Relaxed structures from a DFT study of interstitial O in amorphous InGaZnO4 of low density (4.75 g/cm³)

They can include metastable forms and reference structures, such as a clean host or a free molecule. Learned potentials proposed many of the starting structures, and made any amorphous part.

A periodic cell (Ga24In24O97Zn24), relaxed in r2SCAN:
169
Lattice="13.7735 0 0 0 13.7735 0 0 0 13.7735" pbc="T T T"
O 8.652 8.428 0.022
Ga 13.12 1.566 0.239
O 3.464 9.755 0.157
O 0.825 12.227 0.195
O 11.932 0.171 0.328
O 2.546 7.031 0.329
O 8.628 2.17 0.443
O 5.722 7.719 0.408
O 5.328 2.803 0.627
O 9.838 5.392 0.619
Ga 2.601 5.2 0.687
In 10.596 8.923 0.685
Ga 1.851 10.75 0.668
Zn 4.683 1.021 0.827
Ga 7.521 7.104 0.809
Zn 12.512 12.132 0.794
O 2.968 0.248 1.027
O 6.808 10.838 0.967
Zn 6.95 12.695 1.041
O 12.36 4.882 1.345
O 7.234 5.314 1.472
In 4.027 7.726 1.639
O 8.711 13.327 1.811
O 4.049 5.362 1.911
O 13.348 2.104 1.965
Zn 5.596 4.174 1.973
O 6.043 0.361 2.118
O 1.513 4.596 2.126
Ga 10.891 5.764 2.095
In 7.963 1.419 2.329
Ga 13.591 3.92 2.328
O 11.091 7.559 2.288
O 9.846 10.064 2.309
O 2.342 11.347 2.335
Zn 7.729 9.953 2.384
O 7.7 7.978 2.582
O 11.896 12.515 2.623
O 4.883 9.464 2.806
In 2.389 13.541 2.93
Zn 12.698 0.436 3.001
In 9.929 12.056 3.002
O 7.055 3.138 3.091
Zn 8.109 4.809 3.203
Ga 3.805 10.862 3.294
O 10.016 4.936 3.512
O 3.145 7.46 3.489
Zn 10.079 8.51 3.513
O 3.705 1.388 3.716
In 2.657 5.457 3.674
Ga 5.25 0.359 3.788
O 0.624 13.749 3.832
O 4.177 12.592 3.923
O 13.014 4.221 4.028
O 8.07 11.048 4.039
O 9.467 2.088 4.274
Ga 7.541 7.533 4.376
In 11.14 3.499 4.538
O 6.972 5.836 4.479
O 4.007 4.148 4.633
O 6.824 0.58 4.68
O 12.109 1.321 4.745
In 4.435 8.56 4.702
Zn 7.609 2.424 4.922
O 9.752 12.948 4.947
Ga 3.264 2.528 5.125
O 9.118 8.239 5.062
O 3.39 10.304 5.056
Zn 7.777 12.754 5.057
Ga 10.426 0.788 5.293
O 1.454 2.617 5.448
O 1.481 5.773 5.381
O 6.5 8.688 5.537
In 0.357 0.82 5.704
In 5.547 4.965 5.764
In 8.277 9.997 5.897
Zn 3.256 11.977 5.904
In 0.215 4.262 5.968
O 4.462 7.014 6.051
O 6.741 3.353 6.228
O 1.955 13.367 6.377
O 11.939 3.851 6.453
O 4.056 1.75 6.583
Zn 2.717 6.444 6.637
O 7.395 11.776 6.708
O 10.278 1.49 7.024
Zn 5.799 2.109 7.306
In 5.886 7.782 7.431
O 4.339 12.735 7.364
Ga 3.164 0.42 7.501
O 13.353 1.51 7.553
Ga 11.758 2.454 7.648
O 3.56 4.864 7.639
O 6.898 0.589 7.682
O 6.1 5.616 7.666
O 9.377 9.899 7.675
Ga 6.11 12.71 7.76
Zn 8.721 0.919 7.98
O 0.692 4.266 8.152
O 2.188 7.155 8.39
O 7.703 7.573 8.383
Zn 0.905 2.253 8.801
O 4.973 8.954 8.845
In 8.594 11.42 8.812
Ga 2.147 5.231 8.884
Ga 7.427 5.846 8.941
O 2.454 1.136 9.011
Ga 4.853 4.692 9.023
O 5.669 3.024 9.055
Zn 9.131 8.582 9.105
O 9.486 13.198 9.084
O 12.652 6.827 9.219
O 6.569 11.75 9.231
O 11.616 3.21 9.348
O 8.846 4.996 9.541
Zn 3.446 8.176 9.633
In 0.577 7.888 9.744
O 8.619 1.969 9.805
In 13.135 4.811 9.824
O 3.33 4.455 10.148
Ga 6.842 2.373 10.231
Zn 9.865 3.482 10.157
O 5.995 5.713 10.169
In 6.126 10.027 10.24
O 5.141 0.058 10.421
O 8.323 9.987 10.381
O 1.204 5.893 10.518
Ga 9.408 0.372 10.613
O 6.5 0.566 10.646
Zn 3.378 1.049 10.643
O 0.317 2.885 10.595
O 2.03 9.094 10.588
O 9.608 7.596 10.767
Zn 12.417 2.093 11.023
O 12.997 9.036 10.99
In 11.649 7.406 11.05
O 11.024 0.896 11.243
Zn 8.947 5.819 11.33
O 3.663 7.161 11.4
O 12.03 5.4 11.473
Ga 2.803 5.453 11.621
O 6.379 8.616 11.78
O 5.191 11.035 11.848
Zn 8.403 8.743 11.923
O 3.004 13.213 11.928
O 6.667 2.96 12.017
O 9.608 4.045 12.038
Ga 4.798 12.784 11.982
O 3.529 2.259 12.087
Zn 1.62 2.82 12.101
In 5.655 6.622 12.054
O 8.72 0.09 12.284
In 2.406 8.48 12.555
Zn 7.123 1.073 12.699
Ga 4.901 3.297 12.684
O 7.575 6.06 12.735
O 4.41 5.048 12.758
Ga 12.954 9.402 12.801
O 1.805 4.552 12.944
O 0.819 1.268 12.988
O 11.974 2.637 13.025
O 11.823 7.906 13.12
In 11.402 4.627 13.218
In 10.28 1.091 13.285
Ga 1.907 13.6 13.343
O 5.781 13.587 13.339
In 5.607 9.783 13.485
In 8.179 4.177 13.635
O 0.839 9.43 13.601
O 11.862 10.54 13.742

A periodic cell (Ga24In24O97Zn24), relaxed in HSE06:
169
Lattice="13.7735 0 0 0 13.7735 0 0 0 13.7735" pbc="T T T"
O 8.666 8.426 0.018
O 3.45 9.776 0.13
O 0.811 12.212 0.175
O 11.907 0.185 0.304
Ga 13.102 1.568 0.262
O 2.538 7.048 0.35
O 5.711 7.722 0.413
O 8.691 2.228 0.456
O 5.339 2.786 0.602
O 9.873 5.407 0.621
Ga 2.534 5.228 0.73
In 10.599 8.938 0.682
Ga 1.831 10.742 0.661
Zn 4.645 1.016 0.79
Ga 7.511 7.128 0.805
Zn 12.481 12.145 0.775
O 2.936 0.242 1.025
O 6.785 10.812 0.957
Zn 6.916 12.668 1.026
O 12.367 4.892 1.369
O 7.246 5.327 1.449
In 4.031 7.7 1.651
O 8.657 13.336 1.82
Zn 5.597 4.198 1.898
O 4.019 5.346 1.903
O 13.336 2.102 1.983
O 5.985 0.341 2.091
Ga 10.909 5.797 2.101
In 7.861 1.419 2.219
O 1.475 4.615 2.167
O 11.11 7.591 2.284
O 9.863 10.097 2.298
O 2.309 11.339 2.329
Ga 13.562 3.909 2.369
Zn 7.759 9.965 2.368
O 7.689 7.992 2.572
O 11.875 12.538 2.607
O 4.824 9.456 2.812
In 2.387 13.537 2.927
In 9.919 12.095 2.999
Zn 12.716 0.423 3.064
O 7.098 3.136 3.054
Zn 8.119 4.825 3.186
Ga 3.753 10.851 3.304
O 10.022 5.004 3.524
O 3.168 7.425 3.499
Zn 10.133 8.565 3.524
O 3.694 1.381 3.723
In 2.644 5.449 3.7
Ga 5.227 0.342 3.778
O 4.149 12.581 3.912
O 0.657 13.742 3.863
O 8.1 11.059 4.033
O 12.996 4.204 4.071
O 9.546 2.178 4.411
Ga 7.555 7.55 4.363
O 6.981 5.854 4.461
O 6.814 0.577 4.632
In 11.108 3.596 4.615
O 3.987 4.15 4.66
In 4.426 8.561 4.705
O 12.169 1.265 4.818
Zn 7.635 2.405 4.88
O 9.751 13.012 4.923
O 9.124 8.266 5.04
Ga 3.261 2.517 5.137
O 3.361 10.287 5.064
Zn 7.792 12.772 5.051
Ga 10.472 0.816 5.345
O 1.472 5.762 5.4
O 1.456 2.604 5.48
O 6.502 8.687 5.527
In 0.364 0.803 5.739
In 5.566 4.969 5.726
In 8.271 10.006 5.882
Zn 3.216 11.94 5.947
In 0.227 4.247 6
O 4.461 7.03 6.052
O 6.716 3.337 6.161
O 1.931 13.336 6.43
O 11.956 3.86 6.503
O 4.055 1.718 6.578
Zn 2.715 6.456 6.649
O 7.388 11.771 6.683
O 10.323 1.452 7.097
Zn 5.811 2.1 7.271
In 5.895 7.772 7.419
O 4.34 12.719 7.368
Ga 3.164 0.401 7.512
O 13.374 1.516 7.589
O 6.1 5.607 7.624
O 6.911 0.574 7.659
Ga 11.783 2.45 7.689
O 3.547 4.893 7.659
O 9.368 9.907 7.653
Ga 6.116 12.696 7.744
Zn 8.736 0.886 8.006
O 0.7 4.277 8.18
O 7.731 7.539 8.315
O 2.173 7.171 8.4
Zn 0.922 2.257 8.83
In 8.595 11.397 8.812
Ga 2.15 5.247 8.908
Ga 7.433 5.825 8.888
O 5.001 8.918 8.857
O 2.47 1.133 9.014
O 5.695 3.041 9.016
Ga 4.854 4.695 9.009
Zn 9.13 8.562 9.071
O 9.481 13.159 9.118
O 12.665 6.82 9.242
O 6.574 11.714 9.199
O 11.631 3.223 9.381
O 8.828 4.97 9.524
Zn 3.441 8.184 9.637
O 8.613 1.941 9.817
In 0.579 7.888 9.753
In 13.156 4.817 9.852
O 6.001 5.745 10.118
Ga 6.832 2.351 10.196
Zn 9.855 3.467 10.152
O 3.348 4.47 10.154
In 6.13 10.014 10.238
O 5.134 0.03 10.428
O 8.314 9.96 10.354
O 1.226 5.904 10.536
Ga 9.423 0.354 10.628
O 6.463 0.54 10.598
O 0.331 2.895 10.619
O 2.024 9.085 10.603
Zn 3.368 1.025 10.656
O 9.627 7.589 10.745
Zn 12.425 2.109 11.045
O 12.99 9.037 10.982
In 11.658 7.407 11.056
O 11.017 0.92 11.253
Zn 8.949 5.817 11.299
O 3.675 7.176 11.425
O 12.086 5.424 11.513
Ga 2.843 5.459 11.634
O 6.386 8.615 11.787
O 5.183 11.01 11.833
Zn 8.414 8.726 11.911
O 2.983 13.2 11.934
O 6.655 2.908 11.978
O 9.636 4.074 12.033
In 5.679 6.619 12.015
Ga 4.764 12.747 11.974
O 3.531 2.252 12.088
Zn 1.625 2.824 12.134
O 8.725 0.099 12.296
Zn 7.074 1.011 12.598
In 2.404 8.483 12.562
Ga 4.914 3.289 12.66
O 4.471 5.045 12.71
O 7.585 6.06 12.717
Ga 12.947 9.414 12.789
O 0.805 1.274 13.016
O 11.978 2.656 13.043
O 1.85 4.561 12.958
O 11.812 7.93 13.111
In 11.43 4.642 13.231
In 10.275 1.127 13.278
Ga 1.877 13.591 13.342
O 5.753 13.561 13.316
In 5.584 9.767 13.478
In 8.236 4.212 13.636
O 0.827 9.42 13.594
O 11.847 10.546 13.721

A periodic cell (Ga24In24O97Zn24, charge -1, net moment 1 μB), relaxed in r2SCAN:
169
Lattice="13.7735 0 0 0 13.7735 0 0 0 13.7735" pbc="T T T"
O 8.612 8.495 0.001
O 3.451 9.833 0.051
O 0.888 12.226 0.115
Ga 13.082 1.559 0.225
O 11.942 0.135 0.294
O 2.566 7.039 0.405
O 5.707 7.741 0.398
O 8.457 2.16 0.486
In 10.586 8.981 0.629
Ga 1.84 10.73 0.618
O 5.263 2.882 0.716
Ga 2.602 5.192 0.719
O 9.851 5.397 0.675
Zn 12.671 12.133 0.749
Ga 7.503 7.164 0.809
O 2.881 0.36 1.04
Zn 4.581 1.156 1.034
O 6.668 10.871 1.02
Zn 6.085 12.587 1.312
O 12.372 4.922 1.411
O 7.245 5.391 1.521
In 4.08 7.609 1.728
O 9.204 13.617 1.79
O 13.313 2.084 1.971
O 4.057 5.353 1.968
Zn 5.65 4.202 2.068
Ga 10.915 5.823 2.13
O 6.061 0.489 2.223
O 1.523 4.55 2.157
O 11.068 7.629 2.249
O 9.844 10.143 2.234
Ga 13.583 3.89 2.349
Zn 7.743 10.053 2.367
O 2.21 11.197 2.353
In 7.957 1.387 2.457
O 7.719 8.054 2.583
O 12.115 12.449 2.602
O 4.848 9.329 2.828
In 2.46 13.412 2.895
Zn 12.814 0.411 3.032
In 10.124 12.101 2.956
O 4.485 12.453 3.03
O 7.147 3.218 3.147
Zn 8.15 4.894 3.249
Ga 3.784 10.773 3.187
Zn 9.992 8.559 3.438
O 10.05 5.046 3.583
O 3.13 7.392 3.582
In 2.64 5.386 3.734
O 3.778 1.109 3.937
O 0.744 13.732 3.858
Ga 5.366 0.109 4.025
O 8.143 11.081 4.025
O 13.056 4.184 4.08
O 9.59 2.17 4.405
Ga 7.487 7.599 4.376
O 7.154 0.631 4.501
O 6.925 5.894 4.487
In 11.162 3.583 4.601
O 4.019 4.047 4.642
O 12.221 1.261 4.798
In 4.374 8.576 4.776
O 9.947 12.945 4.895
Zn 7.733 2.499 4.987
O 9.103 8.255 5.03
O 3.436 10.421 5.013
Zn 7.983 12.785 5.041
Ga 3.309 2.412 5.186
Ga 10.529 0.8 5.346
O 1.477 5.709 5.44
O 1.497 2.56 5.497
O 6.481 8.731 5.58
In 0.397 0.766 5.742
O 5.266 12.758 5.653
In 5.529 4.953 5.77
In 8.331 10.008 5.898
In 0.237 4.176 6.041
O 4.452 7.012 6.103
Zn 3.397 11.99 6.064
O 6.723 3.345 6.231
O 11.941 3.811 6.533
O 1.998 13.34 6.45
O 4.058 1.747 6.722
Zn 2.713 6.402 6.683
O 7.724 11.866 6.724
O 10.284 1.387 7.109
Zn 5.833 2.116 7.365
In 5.902 7.744 7.469
Ga 6.122 12.703 7.457
Ga 3.108 0.458 7.626
O 13.338 1.484 7.593
O 6.915 0.576 7.687
Ga 11.726 2.405 7.733
O 3.522 4.829 7.682
O 6.066 5.558 7.691
O 9.387 9.851 7.707
O 4.226 12.714 7.76
Zn 8.732 0.835 8.107
O 0.636 4.241 8.206
O 2.16 7.12 8.423
O 7.711 7.474 8.389
O 4.94 8.929 8.845
In 8.581 11.429 8.784
Zn 0.818 2.218 8.898
Ga 2.102 5.188 8.925
Ga 7.401 5.752 8.973
O 6.5 11.708 8.989
O 2.39 1.166 9.117
O 5.659 2.986 9.102
Ga 4.824 4.632 9.065
Zn 9.074 8.563 9.113
O 12.621 6.794 9.222
O 9.484 13.161 9.287
O 11.444 3.105 9.438
O 8.851 4.943 9.563
Zn 3.43 8.138 9.656
In 0.555 7.841 9.762
In 13.043 4.77 9.877
O 8.326 1.778 9.963
O 3.295 4.421 10.185
O 5.954 5.701 10.19
In 6.065 10.107 10.191
Ga 6.476 1.958 10.347
Zn 9.618 3.312 10.267
O 8.242 10.002 10.356
O 5.372 0.481 10.604
O 0.172 2.875 10.621
O 1.156 5.853 10.55
O 2.007 9.05 10.612
Zn 3.431 1.1 10.687
Ga 9.247 0.318 10.827
O 9.546 7.606 10.785
O 12.961 9.05 10.938
In 11.595 7.433 11.016
Zn 12.212 2.114 11.152
Zn 8.961 5.799 11.341
O 3.63 7.122 11.421
O 11.914 5.439 11.479
O 10.731 1.016 11.592
Ga 2.766 5.416 11.651
O 6.278 8.645 11.741
O 5.358 11.218 11.828
Zn 8.315 8.765 11.897
Ga 4.937 12.984 11.919
O 3.09 13.23 11.893
O 6.482 2.772 12.042
Zn 1.454 2.842 12.147
O 9.553 4.05 12.106
In 5.629 6.609 12.072
O 3.372 2.306 12.165
O 8.414 13.692 12.406
In 2.399 8.438 12.584
Ga 4.798 3.268 12.747
Ga 12.944 9.42 12.749
O 4.368 5.045 12.807
O 7.561 6.075 12.755
O 0.772 1.205 12.959
O 12.271 2.826 12.997
O 1.748 4.581 12.991
Zn 7.071 1.18 13.101
O 11.797 7.942 13.083
In 11.4 4.633 13.257
Ga 1.966 13.633 13.281
In 5.564 9.818 13.421
O 5.622 13.696 13.483
O 0.811 9.399 13.581
In 9.99 0.611 13.664
In 8.192 4.216 13.719
O 11.874 10.589 13.681

A periodic cell (Ga24In24O97Zn24, charge -1, net moment 1 μB), relaxed in HSE06:
169
Lattice="13.7735 0 0 0 13.7735 0 0 0 13.7735" pbc="T T T"
O 8.641 8.471 0.005
O 3.437 9.85 0.007
O 0.869 12.21 0.073
O 11.913 0.155 0.313
Ga 13.07 1.565 0.252
O 2.555 7.056 0.42
O 5.699 7.746 0.41
O 8.46 2.171 0.47
In 10.597 8.983 0.635
Ga 1.818 10.722 0.601
O 5.284 2.821 0.68
O 9.878 5.387 0.686
Zn 12.651 12.139 0.736
Ga 2.526 5.22 0.762
Ga 7.492 7.178 0.808
O 2.886 0.311 1.033
Zn 4.599 1.081 0.999
O 6.726 10.82 0.97
Zn 6.398 12.607 1.084
O 12.373 4.925 1.433
O 7.243 5.388 1.498
In 4.081 7.591 1.731
O 9.099 13.572 1.747
O 4.024 5.327 1.947
O 13.306 2.086 1.993
Zn 5.632 4.195 1.984
Ga 10.926 5.839 2.14
O 6.033 0.339 2.194
O 1.478 4.58 2.201
O 9.873 10.152 2.241
O 11.094 7.641 2.252
O 2.147 11.178 2.333
In 7.861 1.359 2.401
Ga 13.55 3.883 2.396
Zn 7.776 10.036 2.367
O 7.702 8.05 2.583
O 12.081 12.466 2.588
O 4.777 9.351 2.818
In 2.444 13.45 2.908
In 10.105 12.123 2.951
Zn 12.816 0.402 3.08
O 7.16 3.196 3.102
Zn 8.134 4.892 3.232
Ga 3.673 10.755 3.223
O 4.296 12.461 3.257
Zn 10.075 8.601 3.468
O 10.035 5.098 3.593
O 3.175 7.358 3.587
In 2.627 5.388 3.757
O 3.804 1.189 3.908
O 0.754 13.74 3.882
Ga 5.318 0.089 4.031
O 8.168 11.085 4.023
O 13.02 4.178 4.121
Ga 7.522 7.604 4.377
O 7.111 0.616 4.458
O 9.631 2.229 4.491
O 6.951 5.905 4.488
In 11.115 3.687 4.679
O 4 4.087 4.68
In 4.394 8.575 4.766
O 12.259 1.208 4.852
Zn 7.728 2.478 4.948
O 9.934 13.008 4.857
O 9.127 8.283 5.022
O 3.373 10.348 5.05
Zn 7.991 12.799 5.04
Ga 3.31 2.435 5.192
Ga 10.556 0.829 5.375
O 1.494 2.564 5.513
O 1.464 5.71 5.456
O 6.502 8.728 5.573
In 5.553 4.966 5.748
O 5.235 12.757 5.731
In 0.403 0.764 5.771
In 8.334 10.021 5.892
In 0.242 4.174 6.067
O 4.46 7.037 6.109
Zn 3.353 11.947 6.067
O 6.706 3.339 6.18
O 1.981 13.324 6.47
O 11.948 3.828 6.577
O 4.045 1.744 6.718
Zn 2.716 6.421 6.689
O 7.734 11.869 6.72
O 10.31 1.373 7.148
Zn 5.834 2.116 7.331
In 5.907 7.748 7.466
Ga 6.14 12.7 7.488
Ga 3.108 0.449 7.615
O 13.345 1.496 7.616
O 6.924 0.58 7.697
O 3.515 4.864 7.702
O 6.069 5.562 7.662
O 9.394 9.855 7.691
Ga 11.739 2.407 7.763
O 4.236 12.716 7.758
Zn 8.746 0.817 8.126
O 0.644 4.252 8.229
O 7.733 7.458 8.335
O 2.146 7.137 8.429
In 8.595 11.408 8.781
Zn 0.827 2.222 8.92
Ga 2.106 5.207 8.943
Ga 7.405 5.748 8.934
O 4.971 8.908 8.871
O 6.527 11.684 8.992
O 2.392 1.153 9.105
O 5.676 3.004 9.066
Ga 4.826 4.642 9.055
Zn 9.08 8.546 9.09
O 12.631 6.781 9.245
O 9.484 13.131 9.302
O 11.451 3.109 9.465
O 8.833 4.932 9.555
Zn 3.424 8.149 9.658
In 0.552 7.841 9.765
In 13.069 4.773 9.907
O 8.332 1.757 9.975
O 5.96 5.737 10.148
O 3.31 4.44 10.187
In 6.086 10.098 10.202
Ga 6.468 1.945 10.295
Zn 9.61 3.312 10.265
O 8.249 9.978 10.341
O 5.364 0.472 10.563
O 0.176 2.881 10.643
O 1.175 5.864 10.565
O 1.995 9.04 10.619
Zn 3.422 1.087 10.679
Ga 9.263 0.298 10.83
O 9.566 7.597 10.771
O 12.948 9.047 10.927
In 11.604 7.425 11.024
Zn 12.21 2.118 11.17
Zn 8.954 5.798 11.324
O 3.64 7.136 11.443
O 11.961 5.451 11.514
O 10.733 1 11.603
Ga 2.804 5.42 11.665
O 6.29 8.647 11.76
O 5.372 11.215 11.823
Zn 8.332 8.75 11.898
Ga 4.94 12.977 11.878
O 3.097 13.231 11.9
O 6.465 2.772 11.976
In 5.648 6.606 12.042
O 3.369 2.306 12.147
O 9.569 4.069 12.108
Zn 1.457 2.84 12.171
O 8.425 13.684 12.408
In 2.392 8.438 12.582
Ga 4.8 3.256 12.723
O 7.565 6.077 12.749
Ga 12.935 9.428 12.733
O 4.425 5.038 12.763
O 0.77 1.211 13.003
Zn 7.098 1.237 13.022
O 12.257 2.825 13.019
O 1.785 4.586 13.002
O 11.791 7.957 13.078
In 11.422 4.639 13.269
Ga 1.953 13.618 13.279
In 5.536 9.807 13.417
O 5.679 13.712 13.409
O 0.799 9.388 13.562
In 9.978 0.611 13.662
In 8.235 4.242 13.724
O 11.861 10.589 13.666

A periodic cell (Ga24In24O97Zn24, charge -2), relaxed in r2SCAN:
169
Lattice="13.7735 0 0 0 13.7735 0 0 0 13.7735" pbc="T T T"
O 3.443 9.842 0.041
O 0.881 12.224 0.111
Ga 13.076 1.56 0.229
O 11.942 0.132 0.273
O 2.571 7.035 0.412
O 5.705 7.736 0.392
O 8.444 2.16 0.483
In 10.582 8.994 0.612
Ga 1.828 10.727 0.621
O 5.252 2.877 0.724
Ga 2.602 5.186 0.726
O 9.849 5.389 0.676
Ga 7.502 7.169 0.804
Zn 12.662 12.137 0.755
O 6.666 10.87 1.007
O 2.854 0.388 1.05
Zn 4.572 1.154 1.073
Zn 5.982 12.554 1.344
O 12.376 4.935 1.409
O 7.245 5.401 1.515
In 4.088 7.592 1.739
O 9.223 13.634 1.785
O 13.29 2.091 1.974
O 4.06 5.337 1.97
Zn 5.659 4.191 2.078
Ga 10.916 5.836 2.123
O 6.055 0.478 2.237
O 1.522 4.547 2.162
O 11.066 7.643 2.233
O 9.844 10.154 2.21
Ga 13.578 3.892 2.353
Zn 7.743 10.072 2.36
O 2.169 11.163 2.364
In 7.944 1.379 2.46
O 7.724 8.065 2.577
O 12.094 12.454 2.6
O 4.835 9.317 2.816
O 4.47 12.43 2.921
In 2.471 13.403 2.906
In 10.1 12.113 2.977
Zn 12.807 0.408 3.051
O 7.156 3.238 3.139
Zn 8.158 4.907 3.244
Ga 3.765 10.765 3.18
Zn 9.977 8.575 3.414
O 10.054 5.086 3.59
O 3.144 7.364 3.595
In 2.654 5.356 3.748
O 0.744 13.735 3.841
O 3.804 1.081 3.938
Ga 5.401 0.052 4.047
O 8.174 11.101 4.007
O 13.059 4.2 4.083
O 9.624 2.213 4.422
Ga 7.488 7.612 4.374
O 7.228 0.677 4.458
O 6.931 5.905 4.488
In 11.165 3.622 4.616
O 4.029 4.019 4.655
O 12.242 1.25 4.819
In 4.37 8.587 4.78
O 9.939 12.967 4.907
Zn 7.747 2.514 4.99
O 9.108 8.273 5.019
O 3.446 10.429 5.006
Zn 7.943 12.8 5.067
Ga 3.328 2.364 5.203
Ga 10.535 0.817 5.348
O 1.483 5.701 5.447
O 1.506 2.559 5.464
O 5.38 12.724 5.546
O 6.487 8.74 5.575
In 0.427 0.75 5.748
In 5.54 4.944 5.768
In 8.344 10.029 5.893
In 0.253 4.156 6.044
O 4.459 7.016 6.102
Zn 3.549 12.019 6.085
O 6.736 3.348 6.248
O 2.019 13.344 6.429
O 11.952 3.827 6.545
Zn 2.724 6.403 6.682
O 7.744 11.86 6.733
O 4.046 1.727 6.758
O 10.282 1.395 7.118
Zn 5.83 2.096 7.358
Ga 6.029 12.699 7.418
In 5.912 7.751 7.463
O 13.343 1.499 7.593
Ga 3.139 0.374 7.669
O 6.903 0.552 7.681
Ga 11.729 2.408 7.733
O 3.526 4.834 7.686
O 6.067 5.564 7.689
O 9.41 9.851 7.706
O 4.191 12.653 7.88
Zn 8.716 0.814 8.091
O 0.645 4.241 8.21
O 2.159 7.12 8.422
O 7.725 7.47 8.376
In 8.568 11.442 8.756
Zn 0.831 2.21 8.896
Ga 2.108 5.188 8.926
O 4.948 8.912 8.852
Ga 7.405 5.752 8.966
O 6.508 11.705 8.965
O 2.388 1.161 9.121
O 5.673 2.99 9.1
Ga 4.831 4.63 9.062
Zn 9.071 8.577 9.109
O 12.623 6.788 9.218
O 9.494 13.162 9.286
O 11.445 3.112 9.44
O 8.855 4.941 9.559
Zn 3.431 8.141 9.657
In 0.557 7.834 9.762
In 13.046 4.763 9.875
O 8.323 1.779 9.961
O 3.302 4.425 10.185
O 5.962 5.701 10.188
In 6.058 10.134 10.178
Zn 9.615 3.306 10.264
Ga 6.478 1.963 10.354
O 8.242 10.007 10.352
O 5.378 0.495 10.635
O 0.17 2.874 10.622
O 1.159 5.85 10.553
O 2.004 9.043 10.617
Zn 3.429 1.089 10.681
Ga 9.241 0.318 10.821
O 9.543 7.605 10.78
O 12.956 9.05 10.925
In 11.591 7.431 11.007
Zn 12.211 2.115 11.153
Zn 8.955 5.8 11.335
O 3.628 7.119 11.423
O 11.929 5.443 11.484
O 10.721 1.029 11.589
Ga 2.771 5.411 11.655
O 6.268 8.652 11.73
O 5.352 11.222 11.829
Zn 8.305 8.776 11.884
Ga 4.927 12.986 11.928
O 3.081 13.23 11.904
Zn 1.455 2.838 12.143
O 6.487 2.775 12.056
O 9.553 4.055 12.102
In 5.63 6.612 12.066
O 3.37 2.308 12.158
O 8.409 13.693 12.401
In 2.401 8.434 12.589
O 7.56 6.073 12.748
Ga 12.943 9.423 12.735
Ga 4.796 3.259 12.753
O 4.374 5.041 12.805
O 0.764 1.208 12.96
O 12.268 2.829 12.998
O 1.751 4.578 12.995
Zn 7.054 1.161 13.113
O 11.793 7.948 13.072
In 11.396 4.633 13.255
Ga 1.961 13.638 13.292
In 5.558 9.817 13.415
O 5.601 13.688 13.502
O 0.805 9.392 13.574
In 9.983 0.613 13.664
In 8.182 4.211 13.712
O 11.876 10.596 13.663
O 8.612 8.492 13.76
